Relaxed surfaces of B12N2Be (R-3m)

Miller indices refer to the conventional cell with roughly a = 5.5 Å, c = 12.4 Å. A slab's termination, or an adsorbate's site, needn't be the most stable one. Unless it was free, the lattice is the bulk crystal's, which may come from another functional.

A (10-14) slab (48 B, 4 Be and 8 N atoms), relaxed in r2SCAN with the first 26 atoms held:
60
Lattice="5.4706 0 0 0 7.5633 0 0 0 23.1825" pbc="T T F"
B 0.896 0.503 9.545
B 4.575 0.503 9.545
B 2.735 2.997 9.52
N 0 3.927 9.942
N 2.735 5.841 9.976
B 1.84 1.701 10.373
B 3.631 1.701 10.373
B 0 6.771 10.398
B 1.31 3.431 10.564
B 4.16 3.431 10.564
B 2.735 4.441 10.602
Be 2.735 6.687 11.262
B 2.735 1.37 11.921
B 1.31 2.38 11.959
B 4.16 2.38 11.959
B 0 6.603 12.125
B 1.84 4.11 12.15
B 3.631 4.11 12.15
N 2.735 7.534 12.547
N 0 1.884 12.582
B 2.735 2.814 13.003
B 0.896 5.308 12.979
B 4.575 5.308 12.979
B 0 0.484 13.208
B 1.425 7.037 13.169
B 4.046 7.037 13.169
B 1.322 2.824 6.92
B 4.148 2.824 6.92
B 2.735 1.74 7.024
B 1.845 4.398 6.993
B 3.625 4.398 6.993
B 0 6.92 7.21
N 0 2.243 7.31
N 2.735 0.395 7.381
B 0.937 5.652 7.772
B 4.533 5.652 7.772
B 2.735 3.167 7.927
B 1.472 7.401 7.941
B 3.999 7.401 7.941
B 0 0.89 8.015
Be 0 3.741 8.172
B 0 5.326 9.394
B 1.44 6.348 9.36
B 4.031 6.348 9.36
Be 0 2.2 14.287
B 0 4.925 14.547
B 2.735 2.71 14.627
B 1.448 5.97 14.572
B 4.023 5.97 14.572
B 0.911 0.165 14.765
B 4.559 0.165 14.765
N 0 3.572 15.248
N 2.735 5.618 15.313
B 0 6.428 15.4
B 1.873 1.43 15.565
B 3.597 1.43 15.565
B 1.362 3.083 15.721
B 4.109 3.083 15.721
B 2.735 4.102 15.717
Be 2.735 7.289 15.807

A (10-14) slab (96 B, 8 Be and 16 N atoms), relaxed in r2SCAN with the first 58 atoms held:
120
Lattice="7.5633 0 0 0 10.9411 0 0 0 23.8419" pbc="T T F"
B 2.731 1.31 10.013
B 1.72 2.735 9.975
B 2.731 4.16 10.013
B 2.731 6.781 10.013
B 1.72 8.206 9.975
B 2.731 9.631 10.013
B 6.954 0 10.179
B 4.46 1.84 10.204
B 4.46 3.631 10.204
B 6.954 5.471 10.179
B 4.46 7.31 10.204
B 4.46 9.101 10.204
N 2.234 0 10.635
N 0.321 2.735 10.601
N 2.234 5.471 10.635
N 0.321 8.206 10.601
B 5.658 0.896 11.032
B 5.658 4.575 11.032
B 5.658 6.366 11.032
B 5.658 10.046 11.032
B 3.165 2.735 11.057
B 3.165 8.206 11.057
B 7.388 1.425 11.223
B 7.388 4.046 11.223
B 7.388 6.895 11.223
B 7.388 9.516 11.223
B 0.835 0 11.262
B 0.835 5.471 11.262
Be 3.081 0 11.921
Be 3.081 5.471 11.921
B 5.327 0 12.58
B 6.337 1.425 12.619
B 6.337 4.046 12.619
B 5.327 5.471 12.58
B 6.337 6.895 12.619
B 6.337 9.516 12.619
B 0.503 0.896 12.809
B 2.997 2.735 12.785
B 0.503 4.575 12.809
B 0.503 6.366 12.809
B 2.997 8.206 12.785
B 0.503 10.046 12.809
N 3.927 0 13.206
N 5.841 2.735 13.241
N 3.927 5.471 13.206
N 5.841 8.206 13.241
B 1.701 1.84 13.638
B 1.701 3.631 13.638
B 1.701 7.31 13.638
B 1.701 9.101 13.638
B 6.771 0 13.663
B 6.771 5.471 13.663
B 3.431 1.31 13.829
B 3.431 4.16 13.829
B 3.431 6.781 13.829
B 3.431 9.631 13.829
B 4.441 2.735 13.867
B 4.441 8.206 13.867
B 5.689 0 7.316
B 6.687 1.345 7.324
B 6.687 9.596 7.324
Be 2.471 0 7.386
B 0.762 0.883 7.584
B 0.911 4.637 7.557
B 0.911 6.304 7.557
B 0.762 10.059 7.584
B 6.962 3.961 7.701
B 6.962 6.98 7.701
N 4.149 0 7.833
B 3.347 2.761 7.858
B 3.347 8.18 7.858
N 6.255 2.73 7.983
N 6.255 8.211 7.983
N 4.381 5.471 8.082
B 5.74 5.471 8.051
B 2.03 1.836 8.423
B 2.082 3.682 8.392
B 2.082 7.259 8.392
B 2.03 9.105 8.423
B 7.1 0 8.525
B 7.226 5.471 8.542
B 3.811 1.269 8.599
B 3.816 4.198 8.621
B 3.816 6.744 8.621
B 3.811 9.672 8.599
B 4.88 2.738 8.667
B 4.88 8.203 8.667
Be 7.406 2.066 9.072
Be 7.406 8.876 9.072
Be 6.319 3.405 14.77
Be 6.319 7.536 14.77
B 2.346 1.273 15.221
B 1.282 2.733 15.175
B 2.351 4.201 15.243
B 2.351 6.74 15.243
B 1.282 8.209 15.175
B 2.346 9.668 15.221
B 6.499 0 15.3
B 6.625 5.471 15.317
B 4.08 1.789 15.45
B 4.132 3.634 15.419
B 4.132 7.307 15.419
B 4.08 9.152 15.45
B 0.422 0 15.791
N 1.78 0 15.76
N 7.47 2.741 15.859
N 7.47 8.2 15.859
B 2.815 2.71 15.983
N 2.013 5.471 16.009
B 2.815 8.232 15.983
B 6.763 1.509 16.141
B 6.763 9.432 16.141
B 5.251 0.833 16.284
B 5.4 4.588 16.258
B 5.4 6.353 16.258
B 5.251 10.108 16.284
B 7.038 4.125 16.518
B 0.473 5.471 16.526
Be 3.69 5.471 16.456
B 7.038 6.816 16.518

A (02-21) slab (60 B, 5 Be and 10 N atoms), relaxed in r2SCAN with the first 27 atoms held:
75
Lattice="5.4706 0 0 -2.7353 8.4675 0 0 0 23.7441" pbc="T T F"
B -0.896 6.301 9.939
B 0.896 6.301 9.939
B 2.735 0.689 9.954
B -1.425 8.026 9.955
B 1.425 8.026 9.955
B 2.735 3.774 10.052
B 0 2.926 11.365
B 1.84 0.4 11.478
B 3.631 0.4 11.478
B 0 6.011 11.462
B -1.425 7.142 11.462
B 1.425 7.142 11.462
N 2.735 3.734 11.585
Be 2.735 5.246 11.872
N 2.735 6.758 12.159
B 0.896 1.625 12.266
B 4.575 1.625 12.266
B 1.425 3.35 12.282
B 4.046 3.35 12.282
B 0 4.481 12.282
B 0 7.566 12.38
B 2.735 6.718 13.692
B 0 1.336 13.79
B 1.425 2.466 13.789
B 4.046 2.466 13.789
B -0.896 4.192 13.806
B 0.896 4.192 13.806
Be 0 6.184 6.721
B 2.735 6.911 6.808
B -1.379 7.946 6.926
B 1.379 7.946 6.926
B 0.801 1.275 7.029
B 4.67 1.275 7.029
B 2.735 3.759 6.98
N 0 4.682 6.959
N 0 7.607 7.428
B 1.822 2.479 7.621
B 3.648 2.479 7.621
B -1.234 4.275 7.62
B 1.234 4.275 7.62
B 2.735 5.351 7.569
B 2.735 8.413 7.848
Be 0 1.566 9.002
B 0 7.582 9.009
B 2.735 2.217 9.161
B 1.289 3.371 9.152
B 4.182 3.371 9.152
B 1.836 5.089 9.151
B 3.634 5.089 9.151
N 2.735 8.434 9.334
N 0 2.939 9.834
N 0 7.553 13.91
N 2.735 2.058 14.41
B 1.836 5.404 14.593
B 3.634 5.404 14.593
B -1.289 7.121 14.592
B 1.289 7.121 14.592
B 2.735 8.276 14.583
Be 2.735 0.459 14.742
B 0 2.91 14.736
B 2.735 2.08 15.896
B -1.234 6.217 16.124
B 1.234 6.217 16.124
B -1.822 8.014 16.123
B 1.822 8.014 16.123
B 2.735 5.141 16.175
N 0 2.885 16.316
B 1.935 0.75 16.715
B 3.536 0.75 16.715
B 1.379 2.546 16.818
B 4.092 2.546 16.818
N 0 5.81 16.785
B 2.735 6.734 16.764
B 2.735 3.581 16.936
Be 0 4.308 17.023

A (0001) slab (72 B, 6 Be and 12 N atoms), relaxed in r2SCAN with the first 36 atoms held:
90
Lattice="5.4706 0 0 0 9.4753 0 0 0 25.8984" pbc="T T F"
B 0.896 2.641 10.869
B 4.575 2.641 10.869
B 0 4.193 10.869
B 1.84 7.379 10.869
B 3.631 7.379 10.869
B 2.735 8.93 10.869
Be 0 0 11.545
Be 2.735 4.738 11.545
B 2.735 0.545 12.22
B 1.84 2.096 12.22
B 3.631 2.096 12.22
B 0 5.283 12.22
B 0.896 6.834 12.22
B 4.575 6.834 12.22
N 0 0 13.084
N 2.735 4.738 13.084
B 1.31 0.757 13.331
B 4.16 0.757 13.331
B 2.735 3.224 13.331
B 1.425 5.494 13.331
B 4.046 5.494 13.331
B 0 7.962 13.331
B 1.31 2.402 13.918
B 4.16 2.402 13.918
B 0 4.672 13.918
B 1.425 7.139 13.918
B 4.046 7.139 13.918
B 2.735 9.409 13.918
N 0 3.158 14.165
N 2.735 7.896 14.165
B 1.84 1.062 15.029
B 3.631 1.062 15.029
B 2.735 2.613 15.029
B 0.896 5.8 15.029
B 4.575 5.8 15.029
B 0 7.351 15.029
B 0.82 9.019 6.929
B 4.65 9.019 6.929
B 0 0.925 6.974
Be 2.735 0.56 7.26
Be 0 7.359 7.423
B 0 2.18 8.035
B 1.853 8.329 8.092
B 3.617 8.329 8.092
B 0.807 3.676 8.169
B 4.664 3.676 8.169
B 2.735 6.852 8.184
N 2.735 1.524 8.722
N 0 6.364 8.787
B 1.457 2.316 9.079
B 4.013 2.316 9.079
B 0 4.849 9.122
B 2.735 0.087 9.215
B 1.304 7.041 9.198
B 4.166 7.041 9.198
B 0 1.514 9.729
B 1.434 3.989 9.75
B 4.037 3.989 9.75
B 2.735 6.224 9.782
B 1.312 8.712 9.784
B 4.159 8.712 9.784
N 2.735 4.73 10.021
N 0 9.466 9.996
Be 0 3.701 15.703
Be 2.735 7.26 15.685
B 2.735 3.715 16.316
B 1.854 5.25 16.342
B 3.616 5.25 16.342
B 0.894 0.517 16.363
B 4.576 0.517 16.363
B 0 8.442 16.377
N 2.735 7.868 17.149
N 0 3.189 17.206
B 0 1.698 17.406
B 1.466 8.629 17.418
B 4.005 8.629 17.418
B 1.319 3.931 17.467
B 4.152 3.931 17.467
B 2.735 6.363 17.557
B 2.735 3.034 17.922
B 1.267 5.566 17.999
B 4.203 5.566 17.999
B 1.481 0.876 18.062
B 3.99 0.876 18.062
B 0 7.747 18.101
N 2.735 1.651 18.236
N 0 6.248 18.256
B 0 0.922 18.966
B 0.8 9.02 18.976
B 4.671 9.02 18.976

A (10-11) slab (72 B, 6 Be and 12 N atoms), relaxed in r2SCAN with the first 34 atoms held:
90
Lattice="5.2227 0 0 -0.5075 9.3206 0 0 0 26.7075" pbc="T T F"
B 3.089 0.227 11.139
B 1.597 2.654 11.139
B 0.224 4.887 11.139
B 3.954 7.314 11.139
B 1.626 1 11.7
B 3.163 1.945 11.731
B 3.984 5.66 11.7
B 0.298 6.605 11.731
N 0.878 3.751 11.934
N 3.236 8.411 11.934
Be 2.104 4.504 12.48
Be 4.461 9.165 12.48
N 0.972 0.598 13.027
N 3.33 5.258 13.027
B 3.91 2.404 13.23
B 1.044 7.064 13.23
B 0.224 3.349 13.261
B 2.582 8.009 13.261
B 0.253 1.694 13.822
B 3.984 4.122 13.822
B 2.611 6.354 13.822
B 1.119 8.782 13.822
B 3.91 1.352 14.68
B 1.236 2.92 14.71
B 2.971 2.878 14.68
B 0.298 4.445 14.71
B 1.044 6.013 14.68
B 0.106 7.538 14.68
B 3.594 7.58 14.71
B 2.656 9.106 14.71
B 0.224 1.676 15.568
B 3.954 4.104 15.568
B 2.582 6.336 15.568
B 1.089 8.764 15.568
B 4.999 1.423 7.218
B 2.134 6.083 7.218
B 0.934 0.408 7.266
B 3.292 5.068 7.266
N 3.951 2.168 7.575
Be 4.499 3.677 7.602
N 1.086 6.828 7.575
Be 1.634 8.338 7.602
B 2.05 4.324 7.842
B 4.408 8.985 7.842
N 0.921 3.819 8.503
N 3.278 8.479 8.503
B 1.578 0.96 8.817
B 3.16 1.905 8.825
B 3.935 5.621 8.817
B 0.295 6.566 8.825
B 1.593 2.649 9.348
B 3.951 7.309 9.348
B 3.11 0.243 9.408
B 0.245 4.903 9.408
B 0.614 1.429 10.256
B 4.101 1.466 10.297
B 3.155 2.998 10.27
B 3.915 4.561 10.264
B 1.236 6.126 10.297
B 2.971 6.09 10.256
B 0.29 7.658 10.27
B 1.05 9.222 10.264
B 3.937 2.421 16.142
B 0.261 3.371 16.126
B 1.072 7.081 16.142
B 2.618 8.032 16.126
N 0.932 0.573 16.347
N 3.29 5.233 16.347
Be 1.912 1.165 17.482
N 3.276 2.014 17.511
Be 4.27 5.825 17.482
N 0.411 6.674 17.511
B 0.186 0.114 17.552
B 1.032 3.845 17.577
B 2.544 4.774 17.552
B 3.39 8.505 17.577
B 3.989 0.888 18.258
B 2.594 3.157 18.258
B 1.124 5.548 18.258
B -0.271 7.818 18.258
B 0.365 1.191 19.041
B 0.971 2.834 19.04
B 0.103 4.249 19.038
B 3.587 4.448 19.041
B 2.722 5.852 19.041
B 3.329 7.494 19.04
B 2.461 8.909 19.038
B 0.722 9.108 19.041
B 1.842 4.336 19.558
B 4.2 8.996 19.558

A (10-17) slab (84 B, 7 Be and 14 N atoms), relaxed in r2SCAN with the first 42 atoms held:
105
Lattice="5.4706 0 0 -2.7353 11.8112 0 0 0 24.8047" pbc="T T F"
B 1.84 6.359 10.279
B 3.631 6.359 10.279
N 0 8.625 10.349
B -1.425 11.105 10.307
B 1.425 11.105 10.307
Be 2.735 3.649 10.577
B -1.31 8.004 10.846
B 1.31 8.004 10.846
N 2.735 10.484 10.805
B 1.84 0.939 10.875
B 3.631 0.939 10.875
B 2.735 8.981 11.107
B 0 3.376 11.401
B 0 11.298 11.421
B 2.735 5.694 11.715
B 0.896 1.925 11.947
B 4.575 1.925 11.947
N 2.735 4.191 12.017
B -1.31 6.671 11.976
B 1.31 6.671 11.976
Be 2.735 11.026 12.245
B 1.425 3.57 12.515
B 4.046 3.57 12.515
N 0 6.05 12.473
B -1.84 8.316 12.543
B 1.84 8.316 12.543
B 0 4.546 12.775
B 2.735 6.864 13.089
B 0 10.753 13.069
B 0 1.26 13.384
B 1.425 2.237 13.644
B 4.046 2.237 13.644
B -0.896 9.302 13.616
B 0.896 9.302 13.616
N 2.735 11.568 13.686
Be 0 6.592 13.914
N 2.735 1.615 14.141
B -0.896 3.882 14.212
B 0.896 3.882 14.212
B -1.425 10.947 14.183
B 1.425 10.947 14.183
B 2.735 0.112 14.443
B -0.804 3.668 6.979
B 0.804 3.668 6.979
B 2.735 7.197 7.007
B -1.322 8.192 7.129
B 1.322 8.192 7.129
N 2.735 5.806 7.173
N 0 7.502 7.383
B 1.509 5.085 7.516
B 3.961 5.085 7.516
B -1.838 9.735 7.568
B 1.838 9.735 7.568
Be 2.735 11.448 7.624
B 0 6.01 7.783
B 2.735 0.384 8.233
B 0 2.741 8.31
B 2.735 8.346 8.252
N 0 1.149 8.484
B 1.429 3.705 8.638
B 4.041 3.705 8.638
Be 0 8.739 8.599
B -0.908 10.797 8.62
B 0.908 10.797 8.62
N 2.735 3.079 9.138
B 1.29 0.641 9.159
B 4.181 0.641 9.159
B -0.914 5.36 9.204
B 0.914 5.36 9.204
B 2.735 1.609 9.441
B 0 3.889 9.754
B 2.735 7.793 9.799
B 0 10.105 10.12
B 0 2.455 14.693
B 2.735 6.355 14.749
B 0 8.641 15.005
B 1.849 4.886 15.292
B 3.622 4.886 15.292
N 0 7.153 15.311
B -1.431 9.61 15.317
B 1.431 9.61 15.317
B -1.316 6.547 15.813
B 1.316 6.547 15.813
Be 2.735 1.532 15.894
N 2.735 9.125 15.933
B -0.898 11.204 15.932
B 0.898 11.204 15.932
B 0 1.908 16.248
B 2.735 7.615 16.177
B 0 9.628 16.447
B 2.735 4.258 16.747
Be 2.735 10.644 16.786
B 0.895 0.515 16.956
B 4.576 0.515 16.956
B 1.259 5.245 17.031
B 4.212 5.245 17.031
N 2.735 2.748 17.111
B 1.406 2.086 17.343
B 4.065 2.086 17.343
N 0 4.554 17.43
B 0 3.129 17.46
B -1.581 7.021 17.479
B 1.581 7.021 17.479
B 0 8.066 17.513
B 2.735 5.769 17.84

A (12-32) slab (72 B, 6 Be and 12 N atoms), relaxed in r2SCAN with the first 35 atoms held:
90
Lattice="7.5633 0 0 -3.256 8.2812 0 0 0 23.6199" pbc="T T F"
B 1.204 0.672 10.025
B 0.091 3.451 10.002
B 1.555 6.183 9.995
B 0.876 7.855 9.97
N 2.935 3.02 10.152
B 1.536 2.429 10.359
B -0.175 6.537 10.431
Be 3.782 1.807 10.577
B 4.482 5.358 10.723
B 6.028 1.185 10.795
N 4.628 0.594 11.002
B 6.359 2.941 11.129
B 7.472 0.163 11.152
B 3.431 4.04 11.184
B 2.753 5.713 11.159
B 1.204 1.264 11.716
B 0.525 2.936 11.691
B 5.161 4.035 11.746
B 4.048 6.813 11.723
N -0.671 6.383 11.874
B -2.071 5.792 12.08
B -0.525 1.619 12.152
Be 0.175 5.17 12.298
B 4.132 0.439 12.444
B 2.421 4.547 12.516
N 1.022 3.956 12.723
B 2.753 6.304 12.85
B 2.402 0.794 12.881
B 3.866 3.526 12.873
B -0.175 7.403 12.905
B 3.698 1.895 13.444
B 5.161 4.627 13.437
B 4.482 6.299 13.413
B 1.555 7.398 13.468
N 6.542 1.465 13.595
N -0.545 4.329 6.833
Be 0.76 3.392 6.933
B 5.847 3.777 7.267
B 2.141 0.853 7.351
B 2.508 2.74 7.397
B 0.774 6.93 7.517
N 1.146 1.935 7.565
B 3.809 1.734 7.707
B 2.773 4.432 7.669
B -0.217 5.535 7.685
B -0.831 7.418 7.666
B 4.452 4.442 8.239
B 3.767 0.125 8.328
B 5.1 2.71 8.29
B 1.564 5.601 8.265
Be 3.946 6.435 8.369
N 3.347 7.848 8.463
B 2.002 7.373 8.663
B 3.461 3.159 8.754
B 0.516 1.956 8.994
B -1.254 6.133 9.029
N 4.938 5.524 9.249
B 7.056 0.583 9.437
B 6.373 2.303 9.425
B 0.228 5.097 9.423
B -0.855 7.87 9.438
B 5.152 0.89 13.812
B 3.422 4.937 13.907
B 0.516 3.8 14.138
B -1.219 7.898 14.199
N -2.588 7.351 14.398
Be -0.076 0.498 14.528
B 2.396 1.392 14.576
B -0.583 2.505 14.593
B -1.194 4.259 14.584
B 0.266 6.892 14.613
B 1.209 2.501 15.149
B 4.149 1.502 15.184
B 0.1 5.286 15.183
B 1.563 8.039 15.196
N 2.898 4.729 15.343
B 3.177 0.085 15.387
B 1.504 4.19 15.507
B 4.494 7.125 15.846
B 5.943 3.026 15.895
N 4.626 2.552 16.104
B 2.763 7.401 16.247
B -0.086 1.816 16.262
Be 4.012 3.987 16.276
B -1.27 4.819 16.279
B 3.338 5.876 16.263
B 7.116 0.295 16.567
B 4.975 5.736 16.648
B 0.919 3.036 16.765
B 0.255 4.524 16.776
